Relaxed structures: Pm-3m HoMg(110) on Fm-3m CoSi2(110)

2 cells of HoMg(110) on 2 of CoSi2(110), with [1-1-1] along [1-1-2]; the film is strained by −0.3% and −0.3% in the plane and +0.2% along its normal. The learned potential PET-MAD placed the film on the substrate, for up to three pairs of terminations. DFT then relaxed up to 6 Å on each side of the interface, with the rest of the substrate held and the rest of the film rigid, and the same atoms of each slab alone.

The interface (14 Co, 10 Ho, 10 Mg and 28 Si atoms), relaxed in r2SCAN+rVV10:
62
Lattice="3.7533 5.3079 0 -3.7533 5.3079 0 0 0 38.4" pbc="T T F"
Si -1.88 4.032 7.242
Si 1.873 4.032 7.242
Co -0.005 5.311 7.178
Co 3.749 5.311 7.178
Si -1.879 6.587 7.247
Si 1.874 6.587 7.247
Si 0 1.322 9.021
Co -1.877 2.657 9.047
Co 1.876 2.656 9.047
Si 0 3.993 9.021
Si 0 6.63 9.021
Si 0 9.3 9.021
Si -1.877 3.987 10.923
Si 1.876 3.986 10.923
Co -0.002 5.309 10.889
Co 3.751 5.308 10.889
Si -1.877 6.635 10.921
Si 1.876 6.635 10.921
Si 0 1.327 12.772
Co -1.877 2.654 12.772
Co 1.877 2.654 12.772
Si 0 3.981 12.772
Si 0 6.635 12.772
Si 0 9.289 12.772
Si -1.876 3.986 14.646
Si 1.877 3.986 14.646
Si -1.876 6.629 14.646
Si 1.877 6.629 14.646
Co -3.753 5.308 14.663
Co 0.001 5.308 14.663
Co -1.875 2.653 16.511
Co -1.875 7.961 16.511
Si 0.001 1.296 16.552
Si 0.001 4.009 16.551
Si 0.002 6.604 16.552
Si 0.001 9.317 16.551
Si -1.875 6.634 18.35
Si 1.879 6.634 18.35
Si -1.875 3.979 18.35
Si 1.879 3.979 18.35
Co -3.751 5.306 18.517
Co 0.002 5.306 18.517
Ho 0.002 2.652 20.244
Ho 0.002 7.96 20.243
Mg -1.875 5.306 20.657
Mg 1.879 5.306 20.657
Mg -1.872 7.956 23.033
Mg 1.877 7.957 23.033
Ho -3.751 5.304 23.25
Ho 0.002 5.301 23.249
Ho 0.003 2.646 25.837
Mg -1.874 5.3 25.837
Mg 1.88 5.3 25.837
Ho 0.003 7.953 25.837
Mg -1.874 7.953 28.482
Mg 1.879 7.953 28.482
Ho -0.002 5.298 28.568
Ho -0.002 10.606 28.568
Ho 0.002 2.635 31.099
Ho 0.002 7.943 31.099
Mg -1.875 5.29 31.254
Mg 1.878 5.29 31.254

The strained slab of Pm-3m HoMg(110) alone (10 Ho and 10 Mg atoms), relaxed in r2SCAN+rVV10:
20
Lattice="3.7533 5.3079 0 -3.7533 5.3079 0 0 0 24" pbc="T T F"
Mg -1.87 5.288 6.589
Mg 1.883 5.288 6.589
Ho 0.006 2.634 6.864
Ho 0.006 7.942 6.864
Ho 0.006 5.289 9.26
Ho 0.006 10.597 9.26
Mg -1.87 7.943 9.419
Mg 1.883 7.943 9.419
Ho 0.007 2.637 12.003
Mg -1.87 5.291 12.003
Mg 1.883 5.291 12.003
Ho 0.007 7.945 12.003
Mg -1.87 7.945 14.648
Mg 1.883 7.945 14.648
Ho 0.001 5.29 14.734
Ho 0.001 10.597 14.734
Ho 0.006 2.627 17.265
Ho 0.006 7.934 17.265
Mg -1.872 5.281 17.421
Mg 1.882 5.281 17.421
